Relaxed structures from a DFT study of Hf on Mo's site in free-standing monolayer 2H-MoTe2

They can include metastable forms and reference structures, such as a clean host or a free molecule. Learned potentials proposed many of the starting structures, and made any amorphous part.

A slab (HfMo35Te72, net moment 2 μB), relaxed in HSE06:
108
Lattice="21.0747 0 0 -10.5374 18.2512 0 0 0 20" pbc="T T F"
Te 7.031 2.025 8.212
Te 10.538 2.029 8.205
Te 14.045 2.026 8.212
Te 0 2.155 8.196
Te -1.766 5.139 8.171
Te 1.767 5.139 8.171
Te 5.268 5.076 8.21
Te 8.78 5.069 8.218
Te 12.296 5.069 8.219
Te 15.808 5.076 8.21
Te -3.519 8.126 8.213
Te 0 8.13 8.217
Te 3.52 8.126 8.212
Te 7.028 8.113 8.212
Te 10.538 8.108 8.208
Te 14.048 8.113 8.212
Te -5.259 11.145 8.201
Te 5.26 11.145 8.201
Te 8.779 11.147 8.218
Te 12.297 11.147 8.218
Te -1.753 11.157 8.21
Te 1.754 11.157 8.21
Te -7.005 14.168 8.22
Te -3.502 14.185 8.217
Te 0 14.19 8.205
Te 3.503 14.185 8.217
Te 7.006 14.168 8.22
Te 10.538 14.186 8.206
Te -8.672 17.174 8.16
Te -5.208 17.214 8.171
Te -1.745 17.233 8.217
Te 1.746 17.233 8.217
Te 5.209 17.214 8.171
Te 8.673 17.174 8.161
Te 3.505 2.016 8.255
Te 17.571 2.016 8.255
Mo 10.538 0.011 10.001
Mo 8.788 3.033 10.001
Mo 12.288 3.033 10.001
Mo 5.287 3.053 10
Mo 15.788 3.053 10
Mo -1.771 3.192 9.999
Mo 1.772 3.192 9.999
Mo -3.507 6.099 10
Mo 0.001 6.093 9.999
Mo 3.508 6.099 9.999
Mo 7.017 6.088 10
Mo 10.538 6.086 10.001
Mo 14.059 6.088 10.001
Mo -5.272 9.132 10.001
Mo -1.76 9.136 10
Mo 1.761 9.136 10
Mo 5.273 9.132 10
Mo 8.786 9.116 10.001
Mo 12.29 9.116 10.001
Mo -6.998 12.14 10.001
Mo 6.999 12.14 10.001
Mo -3.512 12.155 10.001
Mo 0.001 12.171 10.001
Mo 3.513 12.155 10.001
Mo 10.538 12.168 10.001
Mo 8.774 15.15 10.001
Mo 12.302 15.15 10.001
Mo -5.247 15.221 10.001
Mo -1.743 15.2 10.001
Mo 1.744 15.2 10.001
Mo 5.248 15.221 10.001
Mo -6.904 18.177 10
Mo -3.509 18.242 10.001
Mo 3.51 18.242 10.001
Mo 6.905 18.178 10
Hf 10.538 18.203 10
Te 3.504 2.016 11.745
Te 17.571 2.016 11.745
Te 7.03 2.026 11.789
Te 10.538 2.03 11.796
Te 14.045 2.026 11.789
Te 0 2.155 11.802
Te -1.766 5.138 11.828
Te 1.767 5.138 11.827
Te 5.267 5.076 11.79
Te 8.78 5.069 11.783
Te 12.296 5.069 11.783
Te 15.809 5.076 11.79
Te -3.518 8.126 11.788
Te 0.001 8.129 11.782
Te 3.519 8.126 11.787
Te 7.028 8.112 11.789
Te 10.538 8.108 11.793
Te 14.048 8.112 11.789
Te -5.259 11.145 11.8
Te 5.26 11.145 11.8
Te 8.779 11.147 11.784
Te 12.297 11.147 11.784
Te -1.753 11.157 11.791
Te 1.754 11.157 11.791
Te -7.005 14.168 11.782
Te -3.502 14.185 11.785
Te 0.001 14.19 11.797
Te 3.503 14.185 11.785
Te 7.006 14.168 11.782
Te 10.538 14.186 11.795
Te -8.673 17.174 11.84
Te -5.209 17.214 11.83
Te -1.745 17.233 11.785
Te 1.746 17.233 11.785
Te 5.21 17.214 11.83
Te 8.673 17.175 11.839

A slab (HfMo35Te72, charge -1, net moment 1 μB), relaxed in HSE06:
108
Lattice="21.0747 0 0 -10.5374 18.2512 0 0 0 20" pbc="T T F"
Te -8.688 17.183 8.134
Te 3.514 2.022 8.22
Te 7.029 2.027 8.215
Te 10.536 2.027 8.21
Te 14.051 2.022 8.211
Te 0.004 2.141 8.178
Te -1.762 5.136 8.168
Te 1.765 5.106 8.214
Te 5.267 5.073 8.217
Te 8.781 5.071 8.211
Te 12.297 5.068 8.221
Te 15.811 5.072 8.211
Te -3.514 8.124 8.217
Te 0.003 8.129 8.214
Te 3.514 8.126 8.203
Te 7.023 8.113 8.216
Te 10.536 8.111 8.211
Te 14.05 8.113 8.21
Te 5.257 11.145 8.203
Te -5.26 11.15 8.206
Te -1.754 11.158 8.206
Te 1.752 11.156 8.211
Te 8.777 11.154 8.217
Te 12.297 11.15 8.215
Te -7.007 14.175 8.211
Te -3.504 14.191 8.212
Te -0.003 14.191 8.206
Te 3.499 14.184 8.213
Te 6.998 14.17 8.212
Te 10.543 14.197 8.22
Te -5.242 17.232 8.212
Te -1.749 17.232 8.206
Te 1.745 17.233 8.217
Te 5.209 17.21 8.168
Te 8.685 17.178 8.178
Te 17.588 2.013 8.27
Mo 10.53 0.001 9.999
Mo 5.273 3.041 9.999
Mo 8.787 3.045 9.999
Mo 12.294 3.029 9.999
Mo 1.798 3.099 10
Mo 15.788 3.052 10
Mo -1.739 3.195 10.001
Mo -3.505 6.092 10
Mo -0.02 6.105 10
Mo 3.517 6.12 10
Mo 7.027 6.084 9.999
Mo 10.535 6.085 9.999
Mo 14.061 6.089 9.999
Mo -5.273 9.131 9.999
Mo -1.753 9.142 9.999
Mo 1.763 9.133 9.999
Mo 5.26 9.131 9.999
Mo 8.782 9.124 9.999
Mo 12.294 9.119 9.999
Mo -7.006 12.149 9.999
Mo 6.996 12.146 9.999
Mo -3.505 12.161 9.998
Mo -0.004 12.17 9.999
Mo 3.509 12.158 9.999
Mo 10.54 12.164 9.999
Mo 8.751 15.145 10
Mo -8.751 15.17 9.999
Mo -5.252 15.199 9.999
Mo -1.747 15.206 9.998
Mo 1.744 15.198 9.999
Mo 5.241 15.216 9.999
Hf -10.493 18.226 10.001
Mo -6.976 18.246 10
Mo -3.487 18.244 9.999
Mo 3.509 18.24 9.999
Mo 6.901 18.16 10
Te 17.588 2.013 11.731
Te 3.515 2.022 11.78
Te 7.03 2.027 11.783
Te 10.536 2.027 11.787
Te 14.05 2.022 11.788
Te 0.004 2.141 11.823
Te -1.763 5.137 11.832
Te 1.765 5.106 11.786
Te 5.267 5.073 11.782
Te 8.781 5.071 11.786
Te 12.297 5.068 11.777
Te 15.811 5.072 11.788
Te -3.514 8.125 11.781
Te 0.003 8.13 11.785
Te 3.514 8.126 11.795
Te 7.023 8.113 11.781
Te 10.536 8.111 11.786
Te 14.05 8.113 11.787
Te 5.257 11.145 11.795
Te -5.26 11.151 11.791
Te -1.754 11.159 11.791
Te 1.751 11.156 11.786
Te 8.778 11.154 11.781
Te 12.297 11.15 11.783
Te -7.006 14.174 11.787
Te -3.504 14.19 11.785
Te -0.003 14.191 11.791
Te 3.499 14.184 11.784
Te 6.998 14.169 11.786
Te 10.543 14.197 11.779
Te -5.241 17.232 11.786
Te -1.749 17.231 11.791
Te 1.744 17.232 11.781
Te 5.208 17.209 11.832
Te 8.685 17.177 11.823
Te -8.687 17.183 11.866

A slab (HfMo35Te72, charge -2), relaxed in HSE06:
108
Lattice="21.0747 0 0 -10.5374 18.2512 0 0 0 20" pbc="T T F"
Te 3.498 2.02 8.235
Te 7.023 2.023 8.217
Te 10.537 2.024 8.215
Te 14.052 2.023 8.216
Te 17.577 2.02 8.235
Te 0 2.133 8.161
Te -1.762 5.104 8.206
Te 1.762 5.104 8.207
Te 5.263 5.07 8.217
Te 8.779 5.068 8.215
Te 12.296 5.068 8.216
Te 15.812 5.07 8.217
Te -3.51 8.123 8.209
Te 0 8.125 8.212
Te 3.51 8.123 8.207
Te 7.022 8.113 8.215
Te 10.537 8.113 8.214
Te 14.053 8.113 8.215
Te -5.257 11.149 8.208
Te 5.257 11.149 8.206
Te -1.752 11.156 8.208
Te 1.752 11.155 8.208
Te 8.778 11.157 8.214
Te 12.297 11.157 8.216
Te -6.998 14.173 8.205
Te -3.5 14.188 8.212
Te -0.001 14.19 8.208
Te 3.5 14.188 8.21
Te 6.998 14.173 8.204
Te 10.537 14.212 8.233
Te -8.69 17.185 8.161
Te -5.236 17.225 8.206
Te -1.747 17.229 8.208
Te 1.747 17.229 8.207
Te 5.236 17.225 8.204
Te 8.691 17.185 8.159
Hf 0 0 10
Mo 5.271 3.044 10
Mo 8.783 3.04 9.999
Mo 12.293 3.039 9.998
Mo 15.803 3.043 9.999
Mo -1.771 3.113 10.001
Mo 1.771 3.112 10.001
Mo -3.514 6.112 10
Mo 0 6.11 10
Mo 3.514 6.113 9.999
Mo 7.023 6.085 9.998
Mo 10.537 6.084 9.998
Mo 14.052 6.086 9.999
Mo -5.261 9.13 9.998
Mo -1.756 9.138 9.999
Mo 1.756 9.137 9.998
Mo 5.26 9.13 9.997
Mo 8.779 9.126 9.997
Mo 12.296 9.125 9.998
Mo -7.001 12.152 9.998
Mo -3.502 12.161 9.998
Mo -0.001 12.167 9.997
Mo 3.503 12.162 9.997
Mo 7 12.151 9.997
Mo 10.537 12.164 9.998
Mo -8.728 15.16 9.999
Mo -5.246 15.196 9.999
Mo -1.746 15.203 9.998
Mo 1.746 15.202 9.997
Mo 5.245 15.196 9.997
Mo 8.728 15.161 9.998
Mo -6.956 18.229 10.001
Mo -3.487 18.237 9.999
Mo -0.001 18.242 9.998
Mo 3.487 18.238 9.998
Mo 6.956 18.228 9.999
Te 3.499 2.02 11.766
Te 7.024 2.023 11.782
Te 10.537 2.024 11.782
Te 14.051 2.022 11.781
Te 17.576 2.019 11.765
Te 0 2.132 11.841
Te -1.763 5.105 11.794
Te 1.763 5.105 11.794
Te 5.264 5.071 11.782
Te 8.779 5.069 11.782
Te 12.295 5.068 11.781
Te 15.811 5.071 11.782
Te -3.51 8.124 11.789
Te 0 8.127 11.786
Te 3.51 8.125 11.789
Te 7.022 8.114 11.78
Te 10.537 8.114 11.781
Te 14.053 8.113 11.782
Te -5.257 11.149 11.789
Te 5.257 11.149 11.788
Te -1.752 11.156 11.788
Te 1.752 11.156 11.786
Te 8.777 11.157 11.78
Te 12.297 11.157 11.78
Te -6.997 14.172 11.793
Te -3.5 14.188 11.785
Te 0 14.19 11.787
Te 3.5 14.188 11.784
Te 6.997 14.172 11.791
Te 10.537 14.211 11.764
Te -8.69 17.184 11.84
Te -5.235 17.224 11.794
Te -1.746 17.229 11.789
Te 1.747 17.228 11.788
Te 5.235 17.224 11.792
Te 8.69 17.184 11.839

A slab (HfMo35Te72, charge +1, net moment 3 μB), relaxed in rev-vdW-DF2:
108
Lattice="21.2289 0 0 -10.6145 18.3848 0 0 0 20" pbc="T T F"
Te 3.53 2.038 8.203
Te 7.08 2.042 8.191
Te 10.615 2.047 8.18
Te 14.149 2.042 8.191
Te 17.699 2.038 8.203
Te 0.001 2.164 8.163
Te 5.309 5.111 8.19
Te 8.846 5.107 8.192
Te 12.384 5.107 8.191
Te 15.921 5.11 8.19
Te -1.781 5.161 8.161
Te 1.782 5.161 8.161
Te -3.544 8.182 8.188
Te 0.001 8.185 8.196
Te 3.545 8.182 8.189
Te 7.08 8.169 8.181
Te 10.615 8.171 8.192
Te 14.149 8.169 8.18
Te -5.301 11.224 8.188
Te -1.764 11.237 8.183
Te 1.766 11.238 8.183
Te 5.301 11.224 8.189
Te 8.843 11.232 8.192
Te 12.386 11.232 8.19
Te -7.036 14.261 8.161
Te -3.525 14.292 8.196
Te 0.001 14.294 8.183
Te 3.527 14.292 8.197
Te 7.037 14.261 8.162
Te 10.615 14.309 8.204
Te -8.74 17.303 8.162
Te -5.254 17.348 8.161
Te 5.255 17.348 8.162
Te 8.742 17.303 8.163
Te -1.755 17.363 8.188
Te 1.757 17.363 8.188
Hf 0.002 0 9.999
Mo 10.615 0.014 10
Mo 5.307 3.065 10
Mo 8.852 3.058 10
Mo 12.378 3.058 10
Mo 15.922 3.065 10
Mo -1.8 3.172 10
Mo 1.8 3.172 10
Mo -3.536 6.141 10
Mo 0.001 6.128 10
Mo 3.537 6.14 10
Mo 7.074 6.136 10.001
Mo 10.615 6.129 10
Mo 14.155 6.136 10
Mo -1.775 9.204 10
Mo 1.776 9.205 10.001
Mo 5.32 9.186 10.001
Mo 8.838 9.19 10.001
Mo 12.392 9.191 10
Mo 15.911 9.186 10
Mo -3.531 12.245 10
Mo 3.532 12.244 10.001
Mo -7.065 12.252 10
Mo 0.001 12.257 10.001
Mo 7.065 12.252 10.001
Mo 10.616 12.255 10
Mo -8.766 15.241 10
Mo 8.768 15.241 10
Mo -5.307 15.32 10
Mo -1.755 15.32 10
Mo 1.755 15.32 10.001
Mo 5.308 15.321 10.001
Mo -6.968 18.358 10
Mo -3.528 18.377 10
Mo 3.529 18.377 10.001
Mo 6.969 18.358 10
Te 3.53 2.038 11.796
Te 7.08 2.042 11.809
Te 10.615 2.047 11.821
Te 14.15 2.043 11.81
Te 17.699 2.039 11.797
Te 0.001 2.163 11.836
Te 5.309 5.11 11.811
Te 8.846 5.107 11.809
Te 12.384 5.107 11.809
Te 15.921 5.111 11.81
Te -1.781 5.16 11.839
Te 1.782 5.16 11.839
Te -3.545 8.182 11.813
Te 0 8.184 11.805
Te 3.545 8.182 11.813
Te 7.081 8.168 11.821
Te 10.615 8.171 11.809
Te 14.149 8.169 11.82
Te -5.301 11.224 11.812
Te -1.765 11.237 11.818
Te 1.765 11.237 11.819
Te 5.302 11.224 11.814
Te 8.844 11.232 11.81
Te 12.387 11.232 11.811
Te -7.036 14.262 11.839
Te -3.526 14.293 11.805
Te 0 14.295 11.819
Te 3.527 14.293 11.806
Te 7.038 14.262 11.839
Te 10.615 14.309 11.797
Te -8.741 17.303 11.837
Te -5.255 17.348 11.838
Te 5.256 17.349 11.839
Te 8.743 17.304 11.837
Te -1.756 17.364 11.813
Te 1.757 17.364 11.813

A slab (HfMo35Te72, net moment 2 μB), relaxed in rev-vdW-DF2:
108
Lattice="21.2289 0 0 -10.6145 18.3848 0 0 0 20" pbc="T T F"
Te 0.002 2.14 8.139
Te -8.759 17.315 8.138
Te 8.763 17.315 8.149
Te 3.535 2.04 8.207
Te 7.08 2.041 8.19
Te 10.614 2.044 8.184
Te 14.15 2.04 8.186
Te 17.7 2.039 8.212
Te -1.776 5.145 8.166
Te 1.778 5.14 8.174
Te 5.308 5.111 8.189
Te 8.845 5.107 8.189
Te 12.385 5.106 8.191
Te 15.923 5.11 8.189
Te -3.54 8.18 8.187
Te 0 8.18 8.192
Te 3.54 8.18 8.184
Te 7.077 8.171 8.184
Te 10.615 8.172 8.191
Te 14.152 8.171 8.181
Te -5.301 11.229 8.187
Te -1.766 11.237 8.181
Te 1.765 11.237 8.182
Te 5.3 11.228 8.186
Te 8.842 11.235 8.186
Te 12.387 11.235 8.188
Te -7.046 14.274 8.165
Te -3.53 14.295 8.193
Te -0.001 14.295 8.182
Te 3.528 14.294 8.19
Te 7.044 14.272 8.166
Te 10.616 14.31 8.213
Te 5.269 17.35 8.166
Te -5.273 17.354 8.174
Te -1.761 17.36 8.184
Te 1.759 17.361 8.187
Hf 0.015 0.006 10.001
Mo 10.612 0.004 9.998
Mo -1.776 3.148 9.998
Mo 1.784 3.133 10
Mo 5.316 3.07 9.999
Mo 8.85 3.062 9.998
Mo 12.382 3.058 9.998
Mo 15.911 3.068 9.998
Mo -3.535 6.14 9.998
Mo -0.003 6.132 9.998
Mo 3.538 6.145 9.998
Mo 7.076 6.133 9.998
Mo 10.614 6.128 9.998
Mo 14.155 6.135 9.998
Mo -1.772 9.204 9.998
Mo 1.774 9.202 9.997
Mo 5.309 9.189 9.997
Mo 8.839 9.194 9.997
Mo 12.391 9.192 9.998
Mo 15.916 9.189 9.998
Mo -3.529 12.248 9.998
Mo 3.53 12.249 9.997
Mo 10.613 12.245 9.998
Mo -7.065 12.255 9.998
Mo -0.002 12.256 9.997
Mo 7.064 12.252 9.997
Mo -8.774 15.272 9.999
Mo -5.306 15.317 9.999
Mo -1.757 15.32 9.998
Mo 1.758 15.317 9.997
Mo 5.301 15.317 9.997
Mo 8.775 15.268 9.998
Mo -7.008 18.363 10
Mo -3.523 18.376 9.999
Mo 3.528 18.377 9.997
Mo 6.996 18.351 9.998
Te 3.535 2.041 11.792
Te 7.081 2.041 11.808
Te 10.615 2.043 11.811
Te 14.15 2.04 11.809
Te 17.699 2.039 11.784
Te -1.777 5.145 11.83
Te 1.778 5.142 11.824
Te 5.308 5.112 11.808
Te 8.846 5.107 11.807
Te 12.385 5.106 11.804
Te 15.922 5.11 11.807
Te -3.54 8.18 11.808
Te 0.001 8.181 11.803
Te 3.54 8.181 11.812
Te 7.077 8.171 11.811
Te 10.615 8.172 11.804
Te 14.152 8.171 11.814
Te -5.301 11.229 11.808
Te -1.765 11.237 11.814
Te 1.765 11.237 11.812
Te 5.3 11.229 11.808
Te 8.841 11.235 11.809
Te 12.387 11.234 11.807
Te -7.046 14.273 11.832
Te -3.529 14.295 11.803
Te 0 14.294 11.813
Te 3.528 14.293 11.804
Te 7.044 14.272 11.829
Te 10.615 14.31 11.783
Te 5.268 17.349 11.828
Te 8.761 17.314 11.849
Te -5.273 17.354 11.825
Te -1.76 17.36 11.812
Te 1.76 17.36 11.808
Te 0.001 2.141 11.86
Te -8.759 17.314 11.862

A slab (HfMo35Te72, charge -1, net moment 1 μB), relaxed in rev-vdW-DF2:
108
Lattice="21.2289 0 0 -10.6145 18.3848 0 0 0 20" pbc="T T F"
Te 0.003 2.139 8.148
Te -8.773 17.322 8.122
Te 8.764 17.313 8.149
Te 3.538 2.038 8.195
Te 7.08 2.041 8.189
Te 10.614 2.041 8.188
Te 14.156 2.038 8.188
Te 17.717 2.028 8.236
Te 1.775 5.136 8.188
Te 5.304 5.108 8.195
Te 8.845 5.107 8.189
Te 12.387 5.105 8.196
Te 15.928 5.106 8.188
Te -1.774 5.156 8.156
Te -3.539 8.181 8.192
Te 0.002 8.185 8.191
Te 3.538 8.183 8.181
Te 7.074 8.173 8.192
Te 10.614 8.171 8.19
Te 14.153 8.172 8.188
Te -5.299 11.233 8.185
Te -1.767 11.239 8.184
Te 1.765 11.238 8.188
Te 5.297 11.23 8.182
Te 8.843 11.238 8.196
Te 12.387 11.233 8.19
Te -7.062 14.283 8.191
Te -3.53 14.295 8.187
Te -0.003 14.295 8.184
Te 3.527 14.291 8.191
Te 7.055 14.28 8.189
Te 10.619 14.302 8.194
Te 5.262 17.343 8.157
Te -5.286 17.36 8.191
Te -1.763 17.358 8.185
Te 1.76 17.359 8.192
Mo 10.61 -0.001 9.998
Mo 1.806 3.112 9.999
Mo 5.313 3.058 9.999
Mo 8.848 3.065 9.998
Mo 12.385 3.054 9.998
Mo 15.911 3.07 9.999
Mo -1.751 3.181 9.999
Mo -3.531 6.137 9.999
Mo -0.016 6.144 9.999
Mo 7.077 6.13 9.999
Mo 10.613 6.129 9.998
Mo 14.162 6.132 9.998
Mo 3.539 6.158 9.999
Mo -5.309 9.197 9.998
Mo -1.767 9.206 9.998
Mo 1.774 9.2 9.999
Mo 5.3 9.197 9.999
Mo 8.845 9.191 9.999
Mo 12.384 9.189 9.999
Mo -7.062 12.239 9.999
Mo 3.534 12.249 9.999
Mo 7.051 12.241 9.999
Mo -3.531 12.253 9.998
Mo -0.003 12.258 9.999
Mo 10.622 12.255 9.999
Mo -8.824 15.297 10
Mo -5.29 15.311 9.999
Mo -1.763 15.316 9.998
Mo 1.758 15.312 9.999
Mo 5.285 15.327 10
Mo 8.824 15.266 10
Mo 6.985 18.31 10
Hf -10.591 18.372 10.001
Mo -7.045 18.377 9.999
Mo -3.516 18.381 9.999
Mo 3.534 18.375 9.999
Te 3.538 2.038 11.804
Te 7.08 2.041 11.808
Te 10.614 2.041 11.809
Te 14.156 2.038 11.809
Te 17.717 2.028 11.763
Te 1.775 5.136 11.81
Te 5.304 5.108 11.802
Te 8.845 5.107 11.808
Te 12.387 5.105 11.801
Te 15.928 5.107 11.809
Te -1.774 5.157 11.842
Te -3.539 8.181 11.805
Te 0.002 8.185 11.806
Te 3.538 8.183 11.816
Te 7.074 8.172 11.806
Te 10.614 8.171 11.808
Te 14.154 8.172 11.809
Te -5.299 11.233 11.812
Te -1.767 11.239 11.813
Te 1.765 11.238 11.81
Te 5.297 11.23 11.817
Te 8.843 11.238 11.803
Te 12.387 11.233 11.808
Te -7.062 14.282 11.807
Te -3.53 14.294 11.811
Te -0.003 14.295 11.813
Te 3.527 14.291 11.807
Te 7.055 14.28 11.81
Te 10.618 14.302 11.805
Te 5.261 17.344 11.842
Te -5.285 17.36 11.807
Te -1.763 17.357 11.812
Te 1.76 17.359 11.805
Te 0.003 2.14 11.851
Te -8.773 17.322 11.878
Te 8.763 17.312 11.851

A slab (HfMo35Te72, charge -2), relaxed in rev-vdW-DF2:
108
Lattice="21.2289 0 0 -10.6145 18.3848 0 0 0 20" pbc="T T F"
Te -0.001 2.135 8.141
Te -8.766 17.317 8.139
Te 8.764 17.317 8.143
Te 3.521 2.033 8.211
Te 7.073 2.037 8.194
Te 10.615 2.038 8.195
Te 14.157 2.036 8.197
Te 17.707 2.032 8.214
Te -1.773 5.139 8.182
Te 1.773 5.14 8.182
Te 5.3 5.107 8.195
Te 8.842 5.106 8.195
Te 12.386 5.105 8.195
Te 15.929 5.106 8.195
Te -3.535 8.182 8.186
Te 0.001 8.186 8.19
Te 3.536 8.183 8.188
Te 7.072 8.174 8.196
Te 10.614 8.175 8.196
Te 14.156 8.173 8.193
Te -5.296 11.232 8.186
Te -1.763 11.238 8.187
Te 1.766 11.238 8.189
Te 5.296 11.233 8.19
Te 8.841 11.242 8.197
Te 12.386 11.242 8.195
Te -7.051 14.279 8.18
Te -3.525 14.292 8.188
Te 0.001 14.294 8.188
Te 3.527 14.292 8.194
Te 7.049 14.279 8.186
Te 10.613 14.319 8.215
Te 5.277 17.35 8.186
Te -5.277 17.351 8.181
Te -1.76 17.355 8.187
Te 1.761 17.355 8.189
Hf 0 -0.001 10
Mo -1.776 3.132 10
Mo 1.776 3.133 9.999
Mo 5.308 3.064 9.999
Mo 8.845 3.06 10
Mo 12.384 3.06 10.001
Mo 15.921 3.065 10.001
Mo 7.073 6.13 10.001
Mo 10.614 6.128 10.001
Mo 14.156 6.13 10
Mo -3.536 6.155 9.999
Mo 0 6.154 9.999
Mo 3.536 6.155 10
Mo -5.299 9.197 9.998
Mo -1.768 9.204 9.999
Mo 1.768 9.204 10.001
Mo 5.299 9.197 10.002
Mo 8.841 9.195 10.002
Mo 12.388 9.195 10
Mo -7.053 12.246 9.998
Mo 7.053 12.246 10.004
Mo -3.527 12.252 9.998
Mo 0 12.256 10
Mo 3.527 12.251 10.003
Mo 10.614 12.255 10.001
Mo -8.788 15.281 9.999
Mo -5.285 15.307 9.998
Mo -1.759 15.314 9.999
Mo 1.759 15.314 10.002
Mo 5.286 15.308 10.004
Mo 8.789 15.281 10.003
Mo -7.015 18.357 9.998
Mo -3.516 18.37 9.999
Mo 0 18.375 10.001
Mo 3.516 18.37 10.003
Mo 7.014 18.357 10.003
Te 3.521 2.032 11.786
Te 7.072 2.036 11.804
Te 10.614 2.039 11.806
Te 14.157 2.037 11.806
Te 17.708 2.034 11.789
Te -1.773 5.14 11.817
Te 1.773 5.14 11.817
Te 5.299 5.105 11.805
Te 8.843 5.105 11.806
Te 12.387 5.106 11.805
Te 15.93 5.107 11.805
Te -3.535 8.183 11.812
Te -0.001 8.185 11.81
Te 3.535 8.182 11.814
Te 7.073 8.172 11.808
Te 10.616 8.174 11.806
Te 14.157 8.174 11.805
Te -5.296 11.233 11.811
Te -1.765 11.238 11.812
Te 1.763 11.237 11.814
Te 5.296 11.232 11.816
Te 8.843 11.241 11.808
Te 12.388 11.242 11.805
Te -7.049 14.279 11.816
Te -3.526 14.292 11.808
Te -0.001 14.294 11.813
Te 3.525 14.292 11.813
Te 7.051 14.279 11.822
Te 10.616 14.319 11.787
Te -5.277 17.351 11.815
Te -1.762 17.355 11.813
Te 1.76 17.356 11.815
Te 5.277 17.351 11.821
Te 0 2.135 11.858
Te -8.765 17.317 11.859
Te 8.766 17.318 11.861
